Relaxed point defects in SiC (R3m)

Each is one defect in a periodic cell, named by the atoms that it adds and removes. Nearby atoms may have rearranged, and its site needn't be the most stable one. Unless it was free, the lattice is the bulk crystal's, which may come from another functional.

Hg in place of one Si atom (C72HgSi71, charge -2), loosely relaxed in r2SCAN:
144
Lattice="-4.6186 -7.9996 0 4.6186 -7.9996 0 1.5395 0.8888 20.1373" pbc="T T T"
C 1.533 -13.342 1.882
C -0.009 -10.668 1.875
C 3.075 -10.668 1.874
C -1.554 -7.995 1.883
C 1.533 -7.997 1.875
C 4.62 -7.996 1.882
C -0.007 -5.334 1.862
C 3.073 -5.334 1.862
C 1.533 -2.666 1.862
Si -0.011 -12.446 2.493
Si -1.552 -9.777 2.493
Si 1.529 -9.778 2.493
Si -3.09 -7.112 2.512
Si -0.012 -7.111 2.493
Si 3.07 -7.111 2.494
Si -1.551 -4.446 2.493
Si 1.529 -4.445 2.486
Si -0.01 -1.777 2.494
C -0.02 -12.445 4.386
C -1.559 -9.78 4.386
C 1.521 -9.779 4.388
C -3.098 -7.112 4.399
C -0.019 -7.112 4.387
C 3.061 -7.111 4.389
C -1.558 -4.446 4.387
C 1.522 -4.445 4.381
C -0.018 -1.779 4.389
Si 1.523 -13.332 5.012
Si -0.016 -10.668 5.011
Si 3.065 -10.668 5.013
Si -1.554 -8.003 5.012
Si 1.525 -8 5.013
Si 4.604 -8.001 5.017
Si -0.013 -5.333 5.009
Si 3.064 -5.333 5.011
Si 1.526 -2.668 5.011
C 1.526 -13.331 6.888
C -0.013 -10.668 6.892
C 3.068 -10.667 6.895
C -1.55 -8.004 6.889
C 1.529 -8.001 6.895
C 4.606 -8.001 6.897
C -0.009 -5.332 6.886
C 3.067 -5.333 6.892
C 1.529 -2.669 6.892
Si -0.009 -14.221 7.528
Si -1.547 -11.556 7.532
Si 1.531 -11.555 7.528
Si -3.085 -8.891 7.528
Si -0.008 -8.891 7.528
Si 3.071 -8.89 7.535
Si -1.547 -6.223 7.51
Si 1.533 -6.221 7.528
Si -0.006 -3.557 7.528
C -0.005 -14.22 9.401
C -1.544 -11.556 9.409
C 1.533 -11.556 9.401
C -3.081 -8.891 9.401
C -0.005 -8.891 9.401
C 3.075 -8.889 9.409
C -1.543 -6.223 9.365
C 1.536 -6.221 9.401
C -0.002 -3.557 9.401
Si -3.069 -7.105 10.027
Si -0.012 -7.105 10.025
Si -1.54 -4.457 10.026
Si 0.001 -12.445 10.051
Si -1.539 -9.776 10.051
Si 1.538 -9.779 10.053
Si 3.079 -7.11 10.052
Si 1.538 -4.446 10.051
Si 0.001 -1.779 10.052
C 0.001 -12.444 11.926
C -1.538 -9.778 11.926
C 1.542 -9.777 11.921
C -3.062 -7.101 11.878
C -0.016 -7.102 11.876
C 3.082 -7.11 11.919
C -1.539 -4.464 11.876
C 1.541 -4.445 11.927
C 0.004 -1.779 11.918
Si 1.553 -13.337 12.554
Si 0.012 -10.663 12.567
Si 3.089 -10.695 12.552
Si -1.535 -7.991 12.556
Si 1.52 -7.982 12.551
Si 4.648 -7.988 12.554
Si -0.002 -5.337 12.558
Si 3.085 -5.34 12.568
Si 1.54 -2.663 12.569
C 3.104 -10.921 14.34
C 1.325 -7.86 14.341
C 4.839 -7.885 14.34
C 1.543 -13.329 14.441
C 0.016 -10.663 14.449
C -1.53 -8.005 14.441
C 0.014 -5.331 14.442
C 3.09 -5.336 14.448
C 1.549 -2.666 14.448
Si 1.577 -11.572 15.054
Si 0.009 -8.859 15.056
Hg 3.07 -8.891 15.091
Si -1.524 -6.221 15.058
Si 1.529 -6.229 15.056
Si 4.655 -6.233 15.054
Si -0.003 -3.571 15.055
Si 3.096 -3.555 15.066
Si 1.555 -0.865 15.053
C 1.566 -11.554 16.971
C 0.022 -8.88 16.972
C -1.521 -6.221 16.97
C 1.554 -6.227 16.973
C 4.64 -6.228 16.971
C 0.012 -3.555 16.972
C 3.098 -3.555 16.971
C 1.554 -0.883 16.971
C 3.096 -8.888 17.277
Si 1.552 -13.332 17.582
Si 0.022 -10.661 17.575
Si 3.094 -10.662 17.634
Si -1.526 -8 17.583
Si 1.556 -8 17.635
Si 4.628 -8.002 17.633
Si 0.015 -5.332 17.585
Si 3.093 -5.341 17.576
Si 1.545 -2.661 17.576
C 1.55 -13.335 19.492
C 0.009 -10.665 19.484
C 3.087 -10.693 19.537
C -1.533 -7.995 19.492
C 1.522 -7.985 19.538
C 4.649 -7.986 19.536
C 0.004 -5.335 19.493
C 3.087 -5.334 19.485
C 1.546 -2.665 19.484
Si 0.004 -12.444 20.099
Si -1.537 -9.776 20.1
Si 1.543 -9.777 20.116
Si -3.069 -7.106 20.126
Si -0.006 -7.106 20.126
Si 3.081 -7.112 20.115
Si -1.537 -4.453 20.126
Si 1.541 -4.444 20.1
Si 0.001 -1.777 20.115

Hg in place of one Si atom (C72HgSi71, atomic moments summing to 1.2 μB), relaxed in r2SCAN:
144
Lattice="-4.6186 -7.9996 0 4.6186 -7.9996 0 1.5395 0.8888 20.1373" pbc="T T T"
C 1.535 -13.332 1.856
C -0.004 -10.667 1.86
C 3.074 -10.667 1.86
C -1.543 -8.002 1.855
C 1.535 -8.001 1.859
C 4.612 -8.002 1.855
C -0.004 -5.334 1.859
C 3.074 -5.334 1.859
C 1.535 -2.668 1.859
Si -0.01 -12.444 2.489
Si -1.548 -9.779 2.488
Si 1.531 -9.778 2.491
Si -3.088 -7.113 2.475
Si -0.008 -7.112 2.488
Si 3.07 -7.111 2.488
Si -1.547 -4.446 2.488
Si 1.531 -4.445 2.491
Si -0.008 -1.78 2.487
C -0.016 -12.445 4.378
C -1.554 -9.781 4.378
C 1.525 -9.779 4.383
C -3.096 -7.114 4.351
C -0.014 -7.112 4.377
C 3.064 -7.111 4.377
C -1.553 -4.447 4.377
C 1.525 -4.446 4.382
C -0.013 -1.781 4.376
Si 1.529 -13.344 4.985
Si -0.011 -10.667 5.01
Si 3.071 -10.67 5.003
Si -1.558 -7.997 4.986
Si 1.528 -8 5.005
Si 4.615 -7.998 4.983
Si -0.011 -5.336 5.007
Si 3.068 -5.334 5.008
Si 1.53 -2.668 5.007
C 1.534 -13.356 6.855
C -0.002 -10.665 6.899
C 3.076 -10.673 6.89
C -1.565 -7.99 6.856
C 1.531 -8.001 6.894
C 4.629 -7.992 6.857
C -0.008 -5.336 6.894
C 3.072 -5.333 6.896
C 1.535 -2.669 6.895
Si 0 -14.224 7.506
Si -1.538 -11.554 7.529
Si 1.543 -11.587 7.491
Si -3.08 -8.887 7.512
Si -0.029 -8.871 7.503
Si 3.097 -8.881 7.475
Si -1.546 -6.226 7.519
Si 1.536 -6.223 7.525
Si 0.001 -3.559 7.524
C 1.573 -11.819 9.323
C 3.315 -8.767 9.309
C -0.219 -8.74 9.338
C 0.004 -14.23 9.401
C -1.535 -11.55 9.42
C -3.084 -8.887 9.403
C -1.541 -6.223 9.407
C 1.533 -6.221 9.415
C 0.004 -3.562 9.412
Si -0.005 -12.462 10.043
Si -1.56 -9.762 10.039
Hg 1.508 -9.792 10.036
Si -3.067 -7.113 10.035
Si -0.025 -7.09 10.037
Si 3.078 -7.083 10.046
Si -1.52 -4.478 10.036
Si 1.547 -4.444 10.041
Si 0.035 -1.792 10.039
C 0.001 -12.442 11.934
C -1.543 -9.776 11.934
C -3.081 -7.111 11.928
C -0.004 -7.106 11.935
C 3.075 -7.112 11.934
C -1.537 -4.447 11.933
C 1.541 -4.443 11.933
C -0.001 -1.78 11.931
C 1.536 -9.775 12.246
Si 1.545 -13.334 12.56
Si -0.028 -10.679 12.608
Si 3.111 -10.687 12.599
Si -1.537 -7.998 12.561
Si 1.535 -7.964 12.605
Si 4.622 -8.001 12.559
Si 0.006 -5.332 12.565
Si 3.082 -5.331 12.565
Si 1.544 -2.668 12.566
C 1.546 -13.332 14.449
C -1.533 -7.999 14.45
C 4.624 -8 14.448
C -0.007 -10.672 14.491
C 3.097 -10.674 14.487
C 1.544 -7.984 14.49
C 0.008 -5.332 14.454
C 3.084 -5.332 14.453
C 1.546 -2.668 14.455
Si 1.549 -11.559 15.097
Si 0.005 -8.885 15.098
Si 3.092 -8.886 15.094
Si -1.529 -6.221 15.084
Si 1.549 -6.211 15.1
Si 4.628 -6.222 15.082
Si 0.019 -3.56 15.099
Si 3.081 -3.56 15.1
Si 1.549 -0.888 15.083
C 1.555 -11.556 16.985
C 0.014 -8.887 16.985
C 3.095 -8.887 16.983
C -1.524 -6.221 16.976
C 1.555 -6.217 16.986
C 4.634 -6.221 16.975
C 0.019 -3.556 16.986
C 3.091 -3.556 16.986
C 1.554 -0.889 16.975
Si 1.55 -13.334 17.603
Si 0.01 -10.666 17.607
Si 3.091 -10.666 17.605
Si -1.53 -7.998 17.603
Si 1.551 -7.998 17.605
Si 4.63 -7.999 17.602
Si 0.01 -5.333 17.607
Si 3.091 -5.333 17.607
Si 1.551 -2.665 17.608
C 1.546 -13.333 19.487
C 0.007 -10.666 19.49
C 3.086 -10.666 19.488
C -1.534 -7.999 19.487
C 1.547 -8 19.487
C 4.625 -8 19.485
C 0.005 -5.333 19.489
C 3.086 -5.334 19.489
C 1.546 -2.666 19.49
Si 0.002 -12.444 20.114
Si -1.537 -9.777 20.113
Si 1.542 -9.777 20.114
Si -3.079 -7.112 20.111
Si 0.003 -7.112 20.112
Si 3.081 -7.112 20.113
Si -1.538 -4.443 20.113
Si 1.542 -4.445 20.113
Si 0.002 -1.777 20.114

Hg in place of one Si atom (C72HgSi71, charge +2), relaxed in r2SCAN:
144
Lattice="-4.6186 -7.9996 0 4.6186 -7.9996 0 1.5395 0.8888 20.1373" pbc="T T T"
C 1.532 -13.328 1.858
C -0.005 -10.664 1.859
C 3.072 -10.664 1.86
C -1.544 -7.999 1.858
C 1.534 -7.997 1.86
C 4.61 -7.998 1.857
C -0.006 -5.331 1.861
C 3.072 -5.33 1.861
C 1.533 -2.665 1.86
Si -0.009 -12.439 2.482
Si -1.546 -9.777 2.482
Si 1.53 -9.775 2.484
Si -3.087 -7.109 2.471
Si -0.007 -7.107 2.484
Si 3.069 -7.107 2.482
Si -1.546 -4.442 2.482
Si 1.532 -4.442 2.486
Si -0.008 -1.777 2.481
C -0.016 -12.443 4.379
C -1.553 -9.779 4.379
C 1.526 -9.777 4.382
C -3.092 -7.112 4.355
C -0.014 -7.109 4.379
C 3.063 -7.108 4.378
C -1.552 -4.446 4.377
C 1.524 -4.444 4.383
C -0.012 -1.78 4.376
Si 1.529 -13.341 4.972
Si -0.01 -10.665 4.996
Si 3.071 -10.669 4.986
Si -1.554 -7.998 4.978
Si 1.527 -7.999 4.992
Si 4.612 -7.998 4.966
Si -0.011 -5.333 5
Si 3.067 -5.331 4.998
Si 1.53 -2.667 4.998
C 1.538 -13.36 6.855
C 0.001 -10.663 6.9
C 3.085 -10.672 6.887
C -1.563 -7.986 6.866
C 1.536 -7.994 6.895
C 4.641 -7.985 6.853
C -0.005 -5.333 6.896
C 3.073 -5.328 6.896
C 1.538 -2.666 6.895
Si 3.097 -8.88 7.449
Si -0.002 -14.218 7.491
Si -1.538 -11.551 7.52
Si 1.546 -11.581 7.467
Si -3.079 -8.888 7.504
Si -0.016 -8.874 7.488
Si -1.541 -6.221 7.515
Si 1.538 -6.216 7.52
Si 0.006 -3.557 7.518
C 1.584 -11.827 9.319
C 3.34 -8.753 9.297
C 0.022 -14.226 9.391
C -1.535 -11.543 9.417
C -3.076 -8.87 9.399
C -0.222 -8.728 9.351
C -1.542 -6.222 9.405
C 1.534 -6.214 9.416
C 0.01 -3.559 9.412
Hg 1.527 -9.787 10.038
Si -0.027 -12.444 10.072
Si -1.567 -9.774 10.067
Si -3.06 -7.106 10.056
Si -0.022 -7.069 10.059
Si 3.062 -7.062 10.071
Si -1.502 -4.481 10.052
Si 1.549 -4.438 10.055
Si 0.048 -1.803 10.058
C -0.002 -12.436 11.945
C -1.552 -9.765 11.947
C -3.084 -7.103 11.934
C -0.011 -7.093 11.944
C 3.073 -7.105 11.942
C -1.541 -4.442 11.935
C 1.538 -4.437 11.939
C -0.005 -1.771 11.935
C 1.517 -9.763 12.234
Si 1.544 -13.328 12.578
Si -0.047 -10.675 12.624
Si 3.111 -10.683 12.597
Si -1.542 -7.986 12.581
Si 4.622 -7.991 12.574
Si 1.526 -7.943 12.614
Si 0.003 -5.32 12.585
Si 3.075 -5.321 12.584
Si 1.538 -2.664 12.584
C 1.543 -13.324 14.454
C -0.009 -10.661 14.502
C 3.083 -10.659 14.486
C -1.537 -7.99 14.457
C 1.54 -7.981 14.495
C 4.621 -7.991 14.45
C 0.004 -5.322 14.46
C 3.081 -5.325 14.459
C 1.541 -2.659 14.459
Si 1.544 -11.554 15.105
Si -0.002 -8.874 15.109
Si 3.091 -8.873 15.102
Si -1.533 -6.212 15.096
Si 1.545 -6.197 15.109
Si 4.626 -6.214 15.094
Si 0.017 -3.552 15.105
Si 3.073 -3.553 15.11
Si 1.546 -0.879 15.095
C 1.554 -11.548 16.988
C 0.013 -8.88 16.99
C 3.093 -8.88 16.985
C -1.526 -6.214 16.979
C 1.554 -6.211 16.989
C 4.633 -6.215 16.978
C 0.015 -3.547 16.986
C 3.091 -3.548 16.991
C 1.554 -0.88 16.978
Si 1.55 -13.328 17.608
Si 0.009 -10.659 17.611
Si 3.089 -10.658 17.61
Si -1.533 -7.99 17.608
Si 1.55 -7.99 17.61
Si 4.631 -7.991 17.606
Si 0.006 -5.326 17.612
Si 3.093 -5.326 17.611
Si 1.549 -2.655 17.611
C 1.544 -13.328 19.489
C 0.005 -10.661 19.492
C 3.084 -10.661 19.49
C -1.535 -7.993 19.489
C 1.545 -7.994 19.49
C 4.623 -7.994 19.486
C 0.004 -5.327 19.491
C 3.084 -5.328 19.491
C 1.544 -2.661 19.491
Si 0.003 -12.438 20.112
Si -1.537 -9.771 20.112
Si 1.542 -9.772 20.111
Si 4.62 -9.771 20.112
Si -3.078 -7.106 20.111
Si 0.002 -7.106 20.111
Si 3.082 -7.106 20.113
Si -1.538 -4.439 20.111
Si 1.542 -4.439 20.113

Hg in place of one Si atom (C72HgSi71, charge -1, atomic moments summing to 0.6 μB), relaxed in r2SCAN:
144
Lattice="-4.6186 -7.9996 0 4.6186 -7.9996 0 1.5395 0.8888 20.1373" pbc="T T T"
C 1.532 -13.342 1.883
C -0.009 -10.668 1.877
C 3.074 -10.667 1.877
C -1.554 -7.996 1.884
C 1.533 -7.998 1.878
C 4.619 -7.996 1.884
C -0.007 -5.334 1.865
C 3.073 -5.334 1.864
C 1.533 -2.666 1.864
Si -0.011 -12.446 2.497
Si -1.552 -9.778 2.497
Si 1.528 -9.778 2.499
Si -3.09 -7.111 2.515
Si -0.013 -7.111 2.498
Si 3.07 -7.111 2.499
Si -1.551 -4.446 2.498
Si 1.529 -4.444 2.49
Si -0.01 -1.777 2.499
C -0.02 -12.446 4.388
C -1.559 -9.78 4.388
C 1.52 -9.779 4.392
C -3.098 -7.112 4.4
C -0.019 -7.112 4.389
C 3.061 -7.111 4.391
C -1.558 -4.446 4.389
C 1.521 -4.445 4.382
C -0.018 -1.779 4.391
Si 1.523 -13.332 5.01
Si -0.016 -10.668 5.011
Si 3.064 -10.668 5.012
Si -1.554 -8.003 5.01
Si 1.525 -8 5.012
Si 4.604 -8.001 5.015
Si -0.013 -5.333 5.007
Si 3.064 -5.333 5.01
Si 1.526 -2.669 5.01
C 1.526 -13.332 6.889
C -0.013 -10.668 6.893
C 3.068 -10.667 6.896
C -1.55 -8.004 6.888
C 1.528 -8.001 6.896
C 4.607 -8.001 6.898
C -0.01 -5.333 6.886
C 3.067 -5.333 6.893
C 1.529 -2.669 6.892
Si -0.008 -14.22 7.521
Si -1.548 -11.556 7.525
Si 1.53 -11.556 7.521
Si -3.085 -8.891 7.52
Si -0.008 -8.891 7.522
Si 3.071 -8.889 7.527
Si -1.547 -6.223 7.504
Si 1.532 -6.221 7.521
Si -0.006 -3.557 7.52
C -0.005 -14.22 9.4
C -1.544 -11.556 9.408
C 1.534 -11.555 9.4
C -3.081 -8.891 9.4
C -0.004 -8.891 9.4
C 3.075 -8.889 9.407
C -1.544 -6.224 9.366
C 1.535 -6.221 9.4
C -0.003 -3.558 9.399
Si 0 -12.444 10.039
Si -1.539 -9.777 10.04
Si 1.538 -9.778 10.041
Si -3.07 -7.106 10.013
Si -0.012 -7.105 10.015
Si 3.077 -7.109 10.038
Si -1.54 -4.457 10.013
Si 1.538 -4.446 10.04
Si 0.002 -1.781 10.035
C 0.001 -12.443 11.923
C -1.536 -9.779 11.924
C 1.544 -9.776 11.919
C -3.061 -7.102 11.878
C -0.017 -7.101 11.873
C 3.079 -7.109 11.916
C -1.539 -4.467 11.873
C 1.541 -4.445 11.924
C 0.006 -1.782 11.913
Si 1.551 -13.335 12.535
Si 3.089 -10.696 12.524
Si -1.532 -7.994 12.543
Si 1.517 -7.98 12.537
Si 4.643 -7.991 12.51
Si -0.001 -5.338 12.55
Si 0.013 -10.662 12.56
Si 3.085 -5.336 12.559
Si 1.545 -2.667 12.559
C 3.121 -10.921 14.329
C 1.337 -7.854 14.337
C 4.86 -7.88 14.324
C 1.552 -13.34 14.43
C 0.018 -10.659 14.448
C -1.535 -7.998 14.434
C 0.009 -5.332 14.438
C 3.083 -5.334 14.446
C 1.552 -2.671 14.445
Si 1.561 -11.566 15.072
Si 0.004 -8.86 15.065
Hg 3.055 -8.901 15.101
Si -1.517 -6.223 15.068
Si 1.522 -6.22 15.065
Si 4.63 -6.207 15.08
Si 0.013 -3.583 15.067
Si 3.098 -3.554 15.074
Si 1.575 -0.892 15.075
C 1.567 -11.551 16.972
C 0.023 -8.879 16.972
C -1.522 -6.221 16.97
C 1.553 -6.225 16.974
C 4.637 -6.228 16.976
C 0.014 -3.555 16.973
C 3.099 -3.554 16.972
C 1.553 -0.885 16.975
C 3.098 -8.886 17.266
Si 1.554 -13.331 17.594
Si 0.02 -10.659 17.59
Si 3.099 -10.664 17.648
Si -1.525 -7.998 17.596
Si 1.554 -7.994 17.649
Si 0.013 -5.332 17.597
Si 3.088 -5.338 17.592
Si 1.547 -2.665 17.591
Si 4.632 -8.002 17.652
C 1.549 -13.334 19.492
C 0.008 -10.664 19.486
C 3.087 -10.691 19.538
C -1.533 -7.995 19.493
C 1.523 -7.985 19.539
C 4.648 -7.987 19.539
C 0.003 -5.334 19.495
C 3.086 -5.333 19.488
C 1.546 -2.665 19.488
Si 0.003 -12.444 20.108
Si -1.538 -9.775 20.109
Si 1.542 -9.776 20.125
Si -3.068 -7.105 20.135
Si -0.006 -7.106 20.135
Si 3.08 -7.11 20.126
Si -1.537 -4.453 20.134
Si 1.54 -4.445 20.11
Si 0.002 -1.778 20.126

Hg in place of one Si atom (C72HgSi71, charge +1, atomic moments summing to 0.6 μB), relaxed in r2SCAN:
144
Lattice="-4.6186 -7.9996 0 4.6186 -7.9996 0 1.5395 0.8888 20.1373" pbc="T T T"
C 1.535 -13.332 1.857
C -0.003 -10.666 1.859
C 3.075 -10.666 1.859
C -1.542 -8.002 1.856
C 1.536 -8 1.859
C 4.613 -8.001 1.857
C -0.003 -5.333 1.86
C 3.075 -5.333 1.861
C 1.536 -2.668 1.86
Si -0.009 -12.443 2.483
Si -1.546 -9.779 2.483
Si 1.532 -9.778 2.485
Si -3.086 -7.113 2.472
Si -0.007 -7.111 2.483
Si 3.07 -7.11 2.484
Si -1.546 -4.445 2.482
Si 1.532 -4.444 2.487
Si -0.007 -1.78 2.482
C -0.014 -12.444 4.379
C -1.552 -9.78 4.379
C 1.528 -9.778 4.381
C -3.091 -7.113 4.355
C -0.012 -7.11 4.377
C 3.066 -7.109 4.378
C -1.55 -4.446 4.375
C 1.526 -4.445 4.383
C -0.01 -1.78 4.377
Si 1.533 -13.34 4.973
Si -0.008 -10.666 4.997
Si 3.073 -10.669 4.988
Si -1.552 -7.997 4.978
Si 1.53 -7.998 4.992
Si 4.616 -7.998 4.97
Si -0.009 -5.334 5
Si 3.07 -5.332 4.999
Si 1.533 -2.668 4.999
C 1.538 -13.359 6.854
C 0 -10.665 6.897
C 3.083 -10.671 6.885
C -1.56 -7.99 6.861
C 1.536 -7.995 6.89
C 4.634 -7.989 6.854
C -0.005 -5.334 6.894
C 3.074 -5.331 6.895
C 1.538 -2.667 6.895
Si 0 -14.22 7.491
Si -1.538 -11.553 7.519
Si 1.546 -11.582 7.466
Si -3.078 -8.886 7.503
Si -0.019 -8.872 7.484
Si 3.095 -8.879 7.45
Si -1.541 -6.225 7.512
Si 1.539 -6.218 7.517
Si 0.005 -3.558 7.517
C 1.579 -11.832 9.312
C 3.326 -8.761 9.294
C -0.214 -8.739 9.334
C 0.018 -14.23 9.391
C -1.536 -11.547 9.416
C -3.079 -8.878 9.398
C -1.542 -6.227 9.403
C 1.534 -6.218 9.412
C 0.007 -3.561 9.41
Hg 1.527 -9.779 10.043
Si -3.063 -7.112 10.046
Si -0.023 -7.081 10.047
Si -1.506 -4.487 10.047
Si 1.547 -4.443 10.049
Si -0.027 -12.452 10.065
Si -1.567 -9.773 10.054
Si 3.065 -7.068 10.062
Si 0.045 -1.802 10.053
C -0.003 -12.444 11.941
C -1.546 -9.776 11.939
C -3.083 -7.112 11.928
C -0.007 -7.107 11.936
C 3.072 -7.115 11.937
C -1.539 -4.449 11.933
C 1.538 -4.445 11.934
C -0.005 -1.781 11.932
C 1.527 -9.78 12.239
Si 1.544 -13.337 12.57
Si -0.039 -10.682 12.622
Si 3.11 -10.692 12.607
Si -1.541 -7.997 12.572
Si 1.528 -7.962 12.616
Si 4.622 -8.001 12.567
Si 0.003 -5.333 12.576
Si 3.075 -5.332 12.578
Si 1.54 -2.671 12.576
C 1.543 -13.334 14.45
C 4.62 -8.002 14.447
C -0.009 -10.674 14.494
C 3.091 -10.674 14.487
C -1.537 -8.001 14.451
C 1.541 -7.988 14.491
C 0.004 -5.334 14.456
C 3.081 -5.334 14.456
C 1.542 -2.669 14.456
Si 1.546 -11.563 15.104
Si 0 -8.886 15.105
Si 3.09 -8.887 15.101
Si -1.533 -6.223 15.091
Si 1.546 -6.211 15.107
Si 4.626 -6.224 15.089
Si 0.016 -3.563 15.104
Si 3.076 -3.562 15.107
Si 1.546 -0.889 15.089
C 1.553 -11.557 16.985
C 0.012 -8.888 16.986
C 3.093 -8.889 16.983
C -1.526 -6.222 16.976
C 1.553 -6.219 16.987
C 4.632 -6.223 16.975
C 0.016 -3.557 16.986
C 3.089 -3.558 16.988
C 1.553 -0.889 16.976
Si 1.549 -13.335 17.606
Si 0.009 -10.667 17.61
Si 3.089 -10.667 17.609
Si -1.532 -7.999 17.606
Si 1.549 -7.999 17.608
Si 4.629 -8 17.605
Si 0.007 -5.334 17.61
Si 3.09 -5.335 17.611
Si 1.548 -2.665 17.611
C 1.545 -13.334 19.487
C 0.005 -10.667 19.49
C 3.085 -10.667 19.489
C -1.535 -7.999 19.487
C 1.546 -8 19.488
C 4.625 -7.999 19.486
C 0.005 -5.334 19.49
C 3.086 -5.334 19.49
C 1.545 -2.666 19.491
Si 0.003 -12.444 20.114
Si -1.538 -9.777 20.113
Si 1.541 -9.777 20.112
Si -3.079 -7.112 20.112
Si 0.002 -7.113 20.111
Si 3.081 -7.112 20.112
Si -1.539 -4.444 20.111
Si 1.541 -4.445 20.113
Si 0.001 -1.777 20.112
